Relaxed structures from a DFT study of gaseous Al(acac); name: (acetylacetonato)aluminium

They can include metastable forms and fragments. An ion may have rearranged or come apart. Learned potentials proposed many of the starting structures.

The neutral form of Al(acac) (1 Al, 5 C, 7 H and 2 O atoms, singlet), relaxed in ωB97X-D3(BJ):
15
pbc="F F F"
Al 1.966 1.683 1.367
C -2.183 0.954 0.96
C -0.714 0.759 0.708
O 0.071 1.541 1.351
C -0.264 -0.227 -0.184
C 1.1 -0.429 -0.438
C 1.552 -1.494 -1.399
O 2.031 0.257 0.112
H -2.454 1.989 0.699
H -2.379 0.829 2.036
H -2.805 0.254 0.387
H -0.996 -0.853 -0.693
H 2.14 -1.022 -2.201
H 0.713 -2.052 -1.835
H 2.224 -2.188 -0.87

The cation of Al(acac) (1 Al, 5 C, 7 H and 2 O atoms, charge +1, doublet), relaxed in ωB97X-D3(BJ):
15
pbc="F F F"
Al 1.833 1.556 1.277
C -2.176 0.966 0.974
C -0.726 0.756 0.711
O 0.081 1.554 1.371
C -0.256 -0.219 -0.176
C 1.099 -0.442 -0.449
C 1.563 -1.487 -1.402
O 2.055 0.258 0.118
H -2.437 2.006 0.717
H -2.364 0.847 2.053
H -2.806 0.272 0.405
H -0.989 -0.842 -0.686
H 2.149 -1.004 -2.2
H 0.729 -2.049 -1.839
H 2.244 -2.174 -0.874

The anion of Al(acac) (1 Al, 5 C, 7 H and 2 O atoms, charge -1, doublet), relaxed in ωB97X-D3(BJ):
15
pbc="F F F"
Al 1.905 1.624 1.321
C -2.193 0.969 0.979
C -0.728 0.762 0.713
O 0.089 1.59 1.397
C -0.246 -0.209 -0.171
C 1.105 -0.441 -0.451
C 1.57 -1.5 -1.412
O 2.097 0.27 0.124
H -2.499 2.001 0.722
H -2.422 0.833 2.054
H -2.815 0.267 0.4
H -0.983 -0.836 -0.685
H 2.156 -1.053 -2.238
H 0.723 -2.055 -1.847
H 2.24 -2.223 -0.908
